Relaxed structures from a DFT study of an adlayer of SiF on Si-terminated TiSi(210) (axes b < c < a)

They can include metastable forms and reference structures, such as a clean host or a free molecule. Learned potentials proposed many of the starting structures, and made any amorphous part.

A slab (FSi33Ti32), relaxed in rev-vdW-DF2 with the first 36 atoms held:
66
Lattice="10.9641 0 0 -4.5495 8.8918 0 0 0 25" pbc="T T F"
Si -0.157 1.901 6
Si 4.657 3.206 6
Si -2.432 6.347 6
Si 2.382 7.652 6
Ti 2.087 3.151 6.142
Ti 6.984 4.295 6.142
Ti -0.188 7.597 6.142
Ti 4.709 8.741 6.142
Ti 1.447 0.019 6.636
Ti 6.344 1.162 6.636
Ti -0.828 4.465 6.636
Ti 4.069 5.608 6.636
Si 3.774 1.107 6.778
Si 8.588 2.413 6.778
Si 1.499 5.553 6.778
Si 6.313 6.859 6.778
Si 8.401 0.67 8.426
Si 2.251 1.975 8.426
Si 6.126 5.116 8.426
Si -0.024 6.421 8.426
Ti -0.319 1.92 8.568
Ti 4.578 3.064 8.568
Ti -2.594 6.366 8.568
Ti 2.303 7.51 8.568
Ti 7.73 3.234 9.062
Ti 1.663 4.377 9.062
Ti 5.455 7.68 9.062
Ti -0.612 8.823 9.062
Si 6.182 1.181 9.204
Si -0.907 4.322 9.204
Si 3.907 5.627 9.204
Si -3.182 8.768 9.204
Si -0.155 0.744 10.852
Si 3.72 3.885 10.852
Si -2.43 5.19 10.852
Si 1.445 8.331 10.852
Ti 8.233 0.693 11.033
Ti 2.17 1.815 11.032
Ti 5.95 5.128 11.034
Ti -0.105 6.268 11.042
Ti 5.325 2.002 11.517
Ti -0.75 3.14 11.506
Ti 3.049 6.439 11.535
Ti -3.013 7.596 11.504
Si 7.624 3.133 11.623
Si 1.508 4.349 11.618
Si 5.354 7.571 11.634
Si -0.748 8.794 11.628
Ti 3.547 3.868 13.332
Ti -0.212 0.629 13.351
Ti -2.484 5.075 13.357
Ti 1.322 8.379 13.366
Si 1.283 2.704 13.507
Si 6.193 3.924 13.504
Si -0.95 7.169 13.518
Si 3.911 8.377 13.506
Ti 2.947 0.836 13.766
Ti 7.855 1.903 13.771
Ti 0.664 5.245 13.786
Ti 5.637 6.401 13.825
Si 5.244 1.847 14.199
Si -0.947 3.174 14.186
Si 2.936 6.289 14.211
Si -3.171 7.654 14.194
Si 4.596 4.957 15.455
F 4.302 4.431 16.957

A slab (FSi33Ti32), relaxed in rev-vdW-DF2 with the first 36 atoms held:
66
Lattice="10.9641 0 0 -4.5495 8.8918 0 0 0 25" pbc="T T F"
Si -0.157 1.901 6
Si 4.657 3.206 6
Si -2.432 6.347 6
Si 2.382 7.652 6
Ti 2.087 3.151 6.142
Ti 6.984 4.295 6.142
Ti -0.188 7.597 6.142
Ti 4.709 8.741 6.142
Ti 1.447 0.019 6.636
Ti 6.344 1.162 6.636
Ti -0.828 4.465 6.636
Ti 4.069 5.608 6.636
Si 3.774 1.107 6.778
Si 8.588 2.413 6.778
Si 1.499 5.553 6.778
Si 6.313 6.859 6.778
Si 8.401 0.67 8.426
Si 2.251 1.975 8.426
Si 6.126 5.116 8.426
Si -0.024 6.421 8.426
Ti -0.319 1.92 8.568
Ti 4.578 3.064 8.568
Ti -2.594 6.366 8.568
Ti 2.303 7.51 8.568
Ti 7.73 3.234 9.062
Ti 1.663 4.377 9.062
Ti 5.455 7.68 9.062
Ti -0.612 8.823 9.062
Si 6.182 1.181 9.204
Si -0.907 4.322 9.204
Si 3.907 5.627 9.204
Si -3.182 8.768 9.204
Si -0.155 0.744 10.852
Si 3.72 3.885 10.852
Si -2.43 5.19 10.852
Si 1.445 8.331 10.852
Ti 8.236 0.733 10.989
Ti 2.166 1.823 11.043
Ti 5.957 5.125 11.035
Ti -0.101 6.268 11.04
Ti 5.319 2.004 11.511
Ti -0.748 3.15 11.51
Ti 3.049 6.421 11.506
Ti -3.004 7.578 11.489
Si 1.517 4.341 11.638
Si 5.379 7.556 11.601
Si -0.762 8.797 11.617
Si 7.626 3.138 11.665
Si 3.744 8.355 13.166
Ti -0.305 0.609 13.402
Ti 3.584 3.935 13.363
Ti -2.479 5.086 13.359
Ti 1.25 8.376 13.36
Si 1.298 2.717 13.532
Si 6.175 3.932 13.541
Si -0.966 7.16 13.509
Ti 2.944 0.816 13.778
Ti 7.897 1.861 13.821
Ti 0.665 5.271 13.787
Ti 5.571 6.403 13.842
Si 5.234 1.855 14.198
Si -0.936 3.217 14.185
Si 2.968 6.332 14.245
Si -3.178 7.626 14.169
Si 4.736 8.33 15.297
F 3.97 8.683 16.688

A slab (FSi33Ti32), relaxed in rev-vdW-DF2 with the first 36 atoms held:
66
Lattice="10.9641 0 0 -4.5495 8.8918 0 0 0 25" pbc="T T F"
Si -0.157 1.901 6
Si 4.657 3.206 6
Si -2.432 6.347 6
Si 2.382 7.652 6
Ti 2.087 3.151 6.142
Ti 6.984 4.295 6.142
Ti -0.188 7.597 6.142
Ti 4.709 8.741 6.142
Ti 1.447 0.019 6.636
Ti 6.344 1.162 6.636
Ti -0.828 4.465 6.636
Ti 4.069 5.608 6.636
Si 3.774 1.107 6.778
Si 8.588 2.413 6.778
Si 1.499 5.553 6.778
Si 6.313 6.859 6.778
Si 8.401 0.67 8.426
Si 2.251 1.975 8.426
Si 6.126 5.116 8.426
Si -0.024 6.421 8.426
Ti -0.319 1.92 8.568
Ti 4.578 3.064 8.568
Ti -2.594 6.366 8.568
Ti 2.303 7.51 8.568
Ti 7.73 3.234 9.062
Ti 1.663 4.377 9.062
Ti 5.455 7.68 9.062
Ti -0.612 8.823 9.062
Si 6.182 1.181 9.204
Si -0.907 4.322 9.204
Si 3.907 5.627 9.204
Si -3.182 8.768 9.204
Si -0.155 0.744 10.852
Si 3.72 3.885 10.852
Si -2.43 5.19 10.852
Si 1.445 8.331 10.852
Ti 8.229 0.702 11.034
Ti 2.177 1.824 11.037
Ti 5.954 5.146 11.035
Ti -0.101 6.271 11.038
Ti 5.316 2.003 11.502
Ti -0.754 3.137 11.533
Ti 3.038 6.438 11.498
Ti -3.018 7.578 11.499
Si 7.614 3.137 11.638
Si 1.516 4.344 11.628
Si 5.341 7.587 11.617
Si -0.755 8.793 11.629
Ti -0.201 0.631 13.349
Ti -2.511 5.106 13.348
Ti 3.587 3.936 13.354
Ti 1.32 8.371 13.359
Si 1.325 2.734 13.525
Si 6.161 3.933 13.509
Si -0.962 7.175 13.525
Si 3.905 8.371 13.484
Ti 2.944 0.831 13.776
Ti 7.865 1.932 13.845
Ti 0.697 5.298 13.777
Ti 5.603 6.37 13.769
Si 5.227 1.849 14.187
Si -0.901 3.286 14.218
Si 2.983 6.311 14.191
Si -3.205 7.646 14.185
Si 9.391 1.317 15.592
F 10.166 1.126 16.998

A slab (FSi33Ti32), relaxed in rev-vdW-DF2 with the first 36 atoms held:
66
Lattice="10.9641 0 0 -4.5495 8.8918 0 0 0 25" pbc="T T F"
Si -0.157 1.901 6
Si 4.657 3.206 6
Si -2.432 6.347 6
Si 2.382 7.652 6
Ti 2.087 3.151 6.142
Ti 6.984 4.295 6.142
Ti -0.188 7.597 6.142
Ti 4.709 8.741 6.142
Ti 1.447 0.019 6.636
Ti 6.344 1.162 6.636
Ti -0.828 4.465 6.636
Ti 4.069 5.608 6.636
Si 3.774 1.107 6.778
Si 8.588 2.413 6.778
Si 1.499 5.553 6.778
Si 6.313 6.859 6.778
Si 8.401 0.67 8.426
Si 2.251 1.975 8.426
Si 6.126 5.116 8.426
Si -0.024 6.421 8.426
Ti -0.319 1.92 8.568
Ti 4.578 3.064 8.568
Ti -2.594 6.366 8.568
Ti 2.303 7.51 8.568
Ti 7.73 3.234 9.062
Ti 1.663 4.377 9.062
Ti 5.455 7.68 9.062
Ti -0.612 8.823 9.062
Si 6.182 1.181 9.204
Si -0.907 4.322 9.204
Si 3.907 5.627 9.204
Si -3.182 8.768 9.204
Si -0.155 0.744 10.852
Si 3.72 3.885 10.852
Si -2.43 5.19 10.852
Si 1.445 8.331 10.852
Ti 8.235 0.693 11.034
Ti 2.181 1.816 11.037
Ti 5.956 5.139 11.038
Ti -0.104 6.268 11.043
Ti 5.314 1.996 11.516
Ti -0.755 3.142 11.499
Ti 3.039 6.455 11.499
Ti -3.016 7.592 11.507
Si 7.617 3.133 11.623
Si 1.521 4.344 11.617
Si 5.35 7.579 11.627
Si -0.756 8.794 11.659
Ti 1.333 8.299 13.342
Ti -0.207 0.619 13.351
Ti 3.572 3.901 13.364
Ti -2.478 5.063 13.35
Si 1.3 2.71 13.456
Si 6.19 3.906 13.512
Si -0.973 7.158 13.526
Si 3.912 8.355 13.52
Ti 7.931 1.907 13.759
Ti 0.674 5.274 13.765
Ti 5.591 6.333 13.769
Ti 2.946 0.826 13.902
Si 5.384 1.758 14.216
Si -0.898 3.183 14.194
Si 2.969 6.276 14.18
Si -3.222 7.599 14.177
Si 3.756 2.761 15.709
F 2.857 1.237 15.945

A slab (FSi33Ti32), relaxed in rev-vdW-DF2 with the first 36 atoms held:
66
Lattice="10.9641 0 0 -4.5495 8.8918 0 0 0 25" pbc="T T F"
Si -0.157 1.901 6
Si 4.657 3.206 6
Si -2.432 6.347 6
Si 2.382 7.652 6
Ti 2.087 3.151 6.142
Ti 6.984 4.295 6.142
Ti -0.188 7.597 6.142
Ti 4.709 8.741 6.142
Ti 1.447 0.019 6.636
Ti 6.344 1.162 6.636
Ti -0.828 4.465 6.636
Ti 4.069 5.608 6.636
Si 3.774 1.107 6.778
Si 8.588 2.413 6.778
Si 1.499 5.553 6.778
Si 6.313 6.859 6.778
Si 8.401 0.67 8.426
Si 2.251 1.975 8.426
Si 6.126 5.116 8.426
Si -0.024 6.421 8.426
Ti -0.319 1.92 8.568
Ti 4.578 3.064 8.568
Ti -2.594 6.366 8.568
Ti 2.303 7.51 8.568
Ti 7.73 3.234 9.062
Ti 1.663 4.377 9.062
Ti 5.455 7.68 9.062
Ti -0.612 8.823 9.062
Si 6.182 1.181 9.204
Si -0.907 4.322 9.204
Si 3.907 5.627 9.204
Si -3.182 8.768 9.204
Si -0.155 0.744 10.852
Si 3.72 3.885 10.852
Si -2.43 5.19 10.852
Si 1.445 8.331 10.852
Ti 8.229 0.693 11.031
Ti 2.172 1.816 11.035
Ti 5.957 5.139 11.035
Ti -0.103 6.272 11.043
Ti 5.319 1.999 11.511
Ti -0.744 3.143 11.506
Ti 3.043 6.443 11.512
Ti -3.019 7.594 11.516
Si 7.626 3.131 11.62
Si 1.522 4.35 11.617
Si 5.348 7.573 11.622
Si -0.755 8.802 11.662
Ti 3.602 3.923 13.35
Ti -2.453 5.04 13.344
Ti -0.19 0.621 13.357
Ti 1.336 8.355 13.355
Si 1.316 2.735 13.466
Si 6.195 3.913 13.515
Si -0.928 7.158 13.512
Si 3.912 8.357 13.514
Ti 7.881 1.901 13.766
Ti 0.675 5.258 13.772
Ti 5.567 6.332 13.763
Ti 2.932 0.82 13.925
Si 5.273 1.835 14.174
Si -0.918 3.184 14.176
Si 2.962 6.279 14.196
Si -3.184 7.476 14.192
Si 0.86 0.359 15.72
F 2.524 0.966 15.967

A slab (F4Si36Ti32), relaxed in rev-vdW-DF2 with the first 36 atoms held:
72
Lattice="10.9641 0 0 -4.5495 8.8918 0 0 0 25" pbc="T T F"
Si -0.157 1.901 6
Si 4.657 3.206 6
Si -2.432 6.347 6
Si 2.382 7.652 6
Ti 2.087 3.151 6.142
Ti 6.984 4.295 6.142
Ti -0.188 7.597 6.142
Ti 4.709 8.741 6.142
Ti 1.447 0.019 6.636
Ti 6.344 1.162 6.636
Ti -0.828 4.465 6.636
Ti 4.069 5.608 6.636
Si 3.774 1.107 6.778
Si 8.588 2.413 6.778
Si 1.499 5.553 6.778
Si 6.313 6.859 6.778
Si 8.401 0.67 8.426
Si 2.251 1.975 8.426
Si 6.126 5.116 8.426
Si -0.024 6.421 8.426
Ti -0.319 1.92 8.568
Ti 4.578 3.064 8.568
Ti -2.594 6.366 8.568
Ti 2.303 7.51 8.568
Ti 7.73 3.234 9.062
Ti 1.663 4.377 9.062
Ti 5.455 7.68 9.062
Ti -0.612 8.823 9.062
Si 6.182 1.181 9.204
Si -0.907 4.322 9.204
Si 3.907 5.627 9.204
Si -3.182 8.768 9.204
Si -0.155 0.744 10.852
Si 3.72 3.885 10.852
Si -2.43 5.19 10.852
Si 1.445 8.331 10.852
Ti 8.229 0.69 11.018
Ti 2.184 1.818 11.023
Ti 5.955 5.148 11.012
Ti -0.102 6.266 11.05
Ti 5.318 1.986 11.503
Ti -0.743 3.139 11.503
Ti 3.04 6.439 11.517
Ti -3.033 7.58 11.509
Si 7.639 3.12 11.598
Si 1.52 4.336 11.624
Si 5.337 7.586 11.601
Si -0.768 8.787 11.652
Si 6.192 3.891 13.345
Ti 1.325 8.324 13.349
Ti -0.206 0.645 13.352
Ti 3.603 3.916 13.443
Ti -2.506 5.082 13.412
Si 1.34 2.707 13.489
Si 3.929 8.368 13.491
Si -0.956 7.161 13.558
Ti 5.619 6.349 13.727
Ti 7.92 1.905 13.781
Ti 0.684 5.25 13.78
Ti 3.01 0.841 13.87
Si 5.381 1.772 14.187
Si -0.888 3.18 14.156
Si 2.948 6.332 14.178
Si -3.208 7.685 14.184
Si 4.557 4.952 15.606
Si 3.525 2.477 15.662
Si 7.013 5.511 15.707
Si 8.053 3.405 15.767
F 4.061 5.344 17.096
F 7.314 6.339 17.069
F 3.866 2.497 17.245
F 8.889 3.351 17.16

A slab (F4Si36Ti32), relaxed in rev-vdW-DF2 with the first 36 atoms held:
72
Lattice="10.9641 0 0 -4.5495 8.8918 0 0 0 25" pbc="T T F"
Si -0.157 1.901 6
Si 4.657 3.206 6
Si -2.432 6.347 6
Si 2.382 7.652 6
Ti 2.087 3.151 6.142
Ti 6.984 4.295 6.142
Ti -0.188 7.597 6.142
Ti 4.709 8.741 6.142
Ti 1.447 0.019 6.636
Ti 6.344 1.162 6.636
Ti -0.828 4.465 6.636
Ti 4.069 5.608 6.636
Si 3.774 1.107 6.778
Si 8.588 2.413 6.778
Si 1.499 5.553 6.778
Si 6.313 6.859 6.778
Si 8.401 0.67 8.426
Si 2.251 1.975 8.426
Si 6.126 5.116 8.426
Si -0.024 6.421 8.426
Ti -0.319 1.92 8.568
Ti 4.578 3.064 8.568
Ti -2.594 6.366 8.568
Ti 2.303 7.51 8.568
Ti 7.73 3.234 9.062
Ti 1.663 4.377 9.062
Ti 5.455 7.68 9.062
Ti -0.612 8.823 9.062
Si 6.182 1.181 9.204
Si -0.907 4.322 9.204
Si 3.907 5.627 9.204
Si -3.182 8.768 9.204
Si -0.155 0.744 10.852
Si 3.72 3.885 10.852
Si -2.43 5.19 10.852
Si 1.445 8.331 10.852
Ti 8.231 0.685 11.023
Ti 2.189 1.818 11.044
Ti 5.953 5.14 11.028
Ti -0.107 6.264 11.046
Ti 5.314 1.982 11.534
Ti -0.749 3.135 11.502
Ti 3.04 6.445 11.5
Ti -3.024 7.588 11.509
Si 7.631 3.122 11.6
Si 1.515 4.337 11.621
Si 5.348 7.578 11.609
Si -0.754 8.782 11.653
Ti -0.196 0.642 13.348
Ti 1.333 8.295 13.339
Ti 3.56 3.945 13.374
Si 6.163 3.854 13.38
Ti -2.526 5.074 13.415
Si 1.342 2.7 13.495
Si 3.935 8.358 13.489
Si -0.955 7.15 13.556
Ti 5.62 6.32 13.746
Ti 3.038 0.842 13.834
Ti 7.967 1.9 13.761
Ti 0.69 5.258 13.786
Si -0.874 3.197 14.14
Si 2.96 6.321 14.16
Si -3.197 7.695 14.165
Si 5.481 1.682 14.319
Si 3.906 2.782 15.626
Si 4.646 4.998 15.732
Si 7.064 5.465 15.718
Si 8.14 3.349 15.775
F 3.085 2.123 16.858
F 4.017 5.625 17.095
F 7.388 6.3 17.073
F 8.971 3.345 17.173

A slab (F4Si36Ti32), relaxed in rev-vdW-DF2 with the first 36 atoms held:
72
Lattice="10.9641 0 0 -4.5495 8.8918 0 0 0 25" pbc="T T F"
Si -0.157 1.901 6
Si 4.657 3.206 6
Si -2.432 6.347 6
Si 2.382 7.652 6
Ti 2.087 3.151 6.142
Ti 6.984 4.295 6.142
Ti -0.188 7.597 6.142
Ti 4.709 8.741 6.142
Ti 1.447 0.019 6.636
Ti 6.344 1.162 6.636
Ti -0.828 4.465 6.636
Ti 4.069 5.608 6.636
Si 3.774 1.107 6.778
Si 8.588 2.413 6.778
Si 1.499 5.553 6.778
Si 6.313 6.859 6.778
Si 8.401 0.67 8.426
Si 2.251 1.975 8.426
Si 6.126 5.116 8.426
Si -0.024 6.421 8.426
Ti -0.319 1.92 8.568
Ti 4.578 3.064 8.568
Ti -2.594 6.366 8.568
Ti 2.303 7.51 8.568
Ti 7.73 3.234 9.062
Ti 1.663 4.377 9.062
Ti 5.455 7.68 9.062
Ti -0.612 8.823 9.062
Si 6.182 1.181 9.204
Si -0.907 4.322 9.204
Si 3.907 5.627 9.204
Si -3.182 8.768 9.204
Si -0.155 0.744 10.852
Si 3.72 3.885 10.852
Si -2.43 5.19 10.852
Si 1.445 8.331 10.852
Ti 8.232 0.676 11.035
Ti 2.179 1.826 11.026
Ti 5.963 5.162 10.995
Ti -0.102 6.268 11.048
Ti 5.324 1.984 11.481
Ti -0.729 3.14 11.492
Ti 3.05 6.449 11.52
Ti -3.031 7.592 11.502
Si 7.666 3.096 11.603
Si 1.518 4.348 11.623
Si 5.353 7.578 11.663
Si -0.767 8.787 11.658
Si 6.104 3.873 13.205
Ti 1.323 8.282 13.338
Ti -0.211 0.652 13.361
Ti 3.551 3.871 13.419
Ti -2.561 5.047 13.387
Si 1.281 2.709 13.467
Si -0.984 7.148 13.543
Si 3.913 8.412 13.528
Ti 0.675 5.258 13.796
Ti 5.644 6.292 13.847
Ti 2.94 0.84 13.873
Ti 7.85 2.013 13.888
Si 5.292 1.72 14.093
Si -0.9 3.196 14.2
Si 2.952 6.327 14.174
Si -3.205 7.684 14.186
Si 7.025 4.702 15.589
Si 4.471 4.892 15.641
Si 3.457 2.512 15.813
Si 5.856 2.653 16.194
F 2.461 2.932 17.036
F 7.633 5.261 16.99
F 4.061 5.368 17.133
F 6.594 1.792 17.346

A slab (F6Si38Ti32), relaxed in rev-vdW-DF2 with the first 36 atoms held:
76
Lattice="10.9641 0 0 -4.5495 8.8918 0 0 0 25" pbc="T T F"
Si -0.157 1.901 6
Si 4.657 3.206 6
Si -2.432 6.347 6
Si 2.382 7.652 6
Ti 2.087 3.151 6.142
Ti 6.984 4.295 6.142
Ti -0.188 7.597 6.142
Ti 4.709 8.741 6.142
Ti 1.447 0.019 6.636
Ti 6.344 1.162 6.636
Ti -0.828 4.465 6.636
Ti 4.069 5.608 6.636
Si 3.774 1.107 6.778
Si 8.588 2.413 6.778
Si 1.499 5.553 6.778
Si 6.313 6.859 6.778
Si 8.401 0.67 8.426
Si 2.251 1.975 8.426
Si 6.126 5.116 8.426
Si -0.024 6.421 8.426
Ti -0.319 1.92 8.568
Ti 4.578 3.064 8.568
Ti -2.594 6.366 8.568
Ti 2.303 7.51 8.568
Ti 7.73 3.234 9.062
Ti 1.663 4.377 9.062
Ti 5.455 7.68 9.062
Ti -0.612 8.823 9.062
Si 6.182 1.181 9.204
Si -0.907 4.322 9.204
Si 3.907 5.627 9.204
Si -3.182 8.768 9.204
Si -0.155 0.744 10.852
Si 3.72 3.885 10.852
Si -2.43 5.19 10.852
Si 1.445 8.331 10.852
Ti 2.174 1.829 11.036
Ti 5.962 5.154 10.981
Ti -0.102 6.268 11.045
Ti 8.224 0.663 11.058
Ti 5.327 2.008 11.409
Ti -0.732 3.143 11.496
Ti 3.052 6.453 11.519
Ti -3.026 7.6 11.504
Si 7.679 3.087 11.627
Si 1.517 4.348 11.628
Si -0.764 8.789 11.632
Si 5.359 7.566 11.659
Si 6.098 3.934 13.185
Ti -0.225 0.651 13.372
Ti 3.518 3.879 13.442
Ti -2.545 5.079 13.369
Ti 1.27 8.325 13.403
Si 1.263 2.714 13.485
Si -1.004 7.127 13.502
Si 3.924 8.404 13.529
Ti 2.944 0.839 13.799
Ti 0.658 5.262 13.789
Si 5.269 1.858 13.884
Ti 5.625 6.309 13.87
Ti 7.801 2.041 14.014
Si -0.902 3.219 14.225
Si 2.96 6.314 14.175
Si -3.208 7.686 14.197
Si 7.108 4.613 15.53
Si 6.857 0.228 15.659
Si 3.705 2.444 15.742
Si 4.579 4.801 15.678
Si -0.134 8.837 15.658
Si 6.14 2.456 16.268
F 3.031 8.286 16.838
F 7.731 5.147 16.929
F -0.495 7.838 16.872
F 2.795 2.559 17.078
F 4.149 5.253 17.164
F 6.376 2.527 17.869

A slab (F6Si38Ti32), relaxed in rev-vdW-DF2 with the first 36 atoms held:
76
Lattice="10.9641 0 0 -4.5495 8.8918 0 0 0 25" pbc="T T F"
Si -0.157 1.901 6
Si 4.657 3.206 6
Si -2.432 6.347 6
Si 2.382 7.652 6
Ti 2.087 3.151 6.142
Ti 6.984 4.295 6.142
Ti -0.188 7.597 6.142
Ti 4.709 8.741 6.142
Ti 1.447 0.019 6.636
Ti 6.344 1.162 6.636
Ti -0.828 4.465 6.636
Ti 4.069 5.608 6.636
Si 3.774 1.107 6.778
Si 8.588 2.413 6.778
Si 1.499 5.553 6.778
Si 6.313 6.859 6.778
Si 8.401 0.67 8.426
Si 2.251 1.975 8.426
Si 6.126 5.116 8.426
Si -0.024 6.421 8.426
Ti -0.319 1.92 8.568
Ti 4.578 3.064 8.568
Ti -2.594 6.366 8.568
Ti 2.303 7.51 8.568
Ti 7.73 3.234 9.062
Ti 1.663 4.377 9.062
Ti 5.455 7.68 9.062
Ti -0.612 8.823 9.062
Si 6.182 1.181 9.204
Si -0.907 4.322 9.204
Si 3.907 5.627 9.204
Si -3.182 8.768 9.204
Si -0.155 0.744 10.852
Si 3.72 3.885 10.852
Si -2.43 5.19 10.852
Si 1.445 8.331 10.852
Ti 8.221 0.681 11.041
Ti 2.184 1.815 11.038
Ti 5.954 5.144 11.013
Ti -0.104 6.263 11.055
Ti 5.317 2.01 11.433
Ti -0.742 3.136 11.518
Ti 3.05 6.44 11.512
Ti -3.033 7.591 11.517
Si 7.649 3.114 11.609
Si 1.521 4.34 11.625
Si 5.337 7.586 11.585
Si -0.77 8.791 11.665
Ti -0.229 0.652 13.347
Si 6.18 3.933 13.335
Ti 3.601 3.916 13.408
Ti -2.514 5.064 13.446
Ti 1.302 8.279 13.4
Si 1.353 2.702 13.469
Si -0.985 7.15 13.539
Si 3.931 8.392 13.478
Ti 5.571 6.368 13.73
Ti 7.904 1.944 13.838
Ti 0.651 5.235 13.777
Ti 2.969 0.821 13.929
Si 5.349 1.771 13.926
Si 2.938 6.302 14.131
Si -0.862 3.155 14.16
Si -3.226 7.692 14.17
Si 4.238 2.724 15.721
Si 8.192 3.701 15.747
Si 4.497 5.168 15.679
Si 7.021 5.748 15.688
Si 2.083 8.86 15.684
F 3.09 1.573 16.188
Si 6.431 2.16 16.513
F 3.102 8.119 16.725
F -1.802 3.721 17.054
F 7.268 6.46 17.12
F 4.052 5.475 17.2
F 6.667 2.323 18.108

A slab (F6Si38Ti32), relaxed in rev-vdW-DF2 with the first 36 atoms held:
76
Lattice="10.9641 0 0 -4.5495 8.8918 0 0 0 25" pbc="T T F"
Si -0.157 1.901 6
Si 4.657 3.206 6
Si -2.432 6.347 6
Si 2.382 7.652 6
Ti 2.087 3.151 6.142
Ti 6.984 4.295 6.142
Ti -0.188 7.597 6.142
Ti 4.709 8.741 6.142
Ti 1.447 0.019 6.636
Ti 6.344 1.162 6.636
Ti -0.828 4.465 6.636
Ti 4.069 5.608 6.636
Si 3.774 1.107 6.778
Si 8.588 2.413 6.778
Si 1.499 5.553 6.778
Si 6.313 6.859 6.778
Si 8.401 0.67 8.426
Si 2.251 1.975 8.426
Si 6.126 5.116 8.426
Si -0.024 6.421 8.426
Ti -0.319 1.92 8.568
Ti 4.578 3.064 8.568
Ti -2.594 6.366 8.568
Ti 2.303 7.51 8.568
Ti 7.73 3.234 9.062
Ti 1.663 4.377 9.062
Ti 5.455 7.68 9.062
Ti -0.612 8.823 9.062
Si 6.182 1.181 9.204
Si -0.907 4.322 9.204
Si 3.907 5.627 9.204
Si -3.182 8.768 9.204
Si -0.155 0.744 10.852
Si 3.72 3.885 10.852
Si -2.43 5.19 10.852
Si 1.445 8.331 10.852
Ti 8.231 0.676 11.012
Ti 2.192 1.818 11.011
Ti 5.952 5.145 11.031
Ti -0.105 6.263 11.028
Ti -0.757 3.15 11.489
Ti 3.04 6.452 11.511
Ti -3.033 7.585 11.541
Ti 5.319 1.987 11.552
Si 7.641 3.096 11.612
Si 1.517 4.359 11.598
Si 5.336 7.58 11.621
Si -0.758 8.774 11.625
Si 6.169 3.891 13.335
Ti 1.334 8.272 13.33
Ti -0.209 0.65 13.364
Si 1.361 2.718 13.359
Ti 3.575 3.959 13.436
Ti -2.482 5.038 13.422
Si -0.924 7.128 13.483
Si 3.911 8.383 13.504
Ti 2.965 0.781 13.826
Ti 0.696 5.234 13.778
Ti 5.593 6.324 13.792
Ti 7.856 1.948 13.867
Si -0.839 3.124 14.086
Si 2.938 6.342 14.193
Si -3.173 7.619 14.16
Si 5.302 1.652 14.27
Si 1.039 0.736 15.505
Si 3.258 2.541 15.531
Si 8.517 3.741 15.735
Si 4.824 4.669 15.67
Si 7.138 5.733 15.684
Si 6.369 2.806 16.101
F 0.884 0.641 17.099
F 3.128 2.613 17.138
F -1.571 3.752 17.097
F 4.232 5.237 17.07
F 7.403 6.331 17.162
F 6.283 1.99 17.489

A slab (F6Si38Ti32), relaxed in rev-vdW-DF2 with the first 36 atoms held:
76
Lattice="10.9641 0 0 -4.5495 8.8918 0 0 0 25" pbc="T T F"
Si -0.157 1.901 6
Si 4.657 3.206 6
Si -2.432 6.347 6
Si 2.382 7.652 6
Ti 2.087 3.151 6.142
Ti 6.984 4.295 6.142
Ti -0.188 7.597 6.142
Ti 4.709 8.741 6.142
Ti 1.447 0.019 6.636
Ti 6.344 1.162 6.636
Ti -0.828 4.465 6.636
Ti 4.069 5.608 6.636
Si 3.774 1.107 6.778
Si 8.588 2.413 6.778
Si 1.499 5.553 6.778
Si 6.313 6.859 6.778
Si 8.401 0.67 8.426
Si 2.251 1.975 8.426
Si 6.126 5.116 8.426
Si -0.024 6.421 8.426
Ti -0.319 1.92 8.568
Ti 4.578 3.064 8.568
Ti -2.594 6.366 8.568
Ti 2.303 7.51 8.568
Ti 7.73 3.234 9.062
Ti 1.663 4.377 9.062
Ti 5.455 7.68 9.062
Ti -0.612 8.823 9.062
Si 6.182 1.181 9.204
Si -0.907 4.322 9.204
Si 3.907 5.627 9.204
Si -3.182 8.768 9.204
Si -0.155 0.744 10.852
Si 3.72 3.885 10.852
Si -2.43 5.19 10.852
Si 1.445 8.331 10.852
Ti 8.235 0.676 11.016
Ti 2.178 1.829 11.028
Ti 5.962 5.157 10.992
Ti -0.1 6.27 11.049
Ti 5.328 1.991 11.469
Ti -0.734 3.132 11.506
Ti 3.052 6.453 11.51
Ti -3.037 7.584 11.507
Si 7.668 3.089 11.605
Si 1.518 4.353 11.629
Si 5.356 7.575 11.665
Si -0.768 8.789 11.655
Si 6.118 3.886 13.208
Ti 1.342 8.297 13.33
Ti -0.173 0.666 13.38
Ti 3.562 3.922 13.447
Ti -2.533 5.075 13.365
Si 1.309 2.73 13.482
Si 3.9 8.445 13.466
Si -0.929 7.155 13.55
Ti 0.712 5.277 13.812
Ti 2.962 0.848 13.865
Ti 5.644 6.303 13.89
Ti 7.818 2.031 13.962
Si 5.277 1.732 14.071
Si -3.159 7.676 14.126
Si -0.892 3.245 14.184
Si 2.964 6.361 14.178
Si 7.173 4.633 15.55
Si 4.627 4.765 15.698
Si 9.367 1.262 15.763
Si 3.54 2.509 15.79
Si 5.874 7.995 15.754
Si 6.066 2.566 16.151
F 7.802 5.127 16.96
F 9.856 1.956 17.145
F 2.645 2.819 17.111
F 4.2 5.302 17.161
F 6.657 7.908 17.167
F 6.463 1.86 17.541
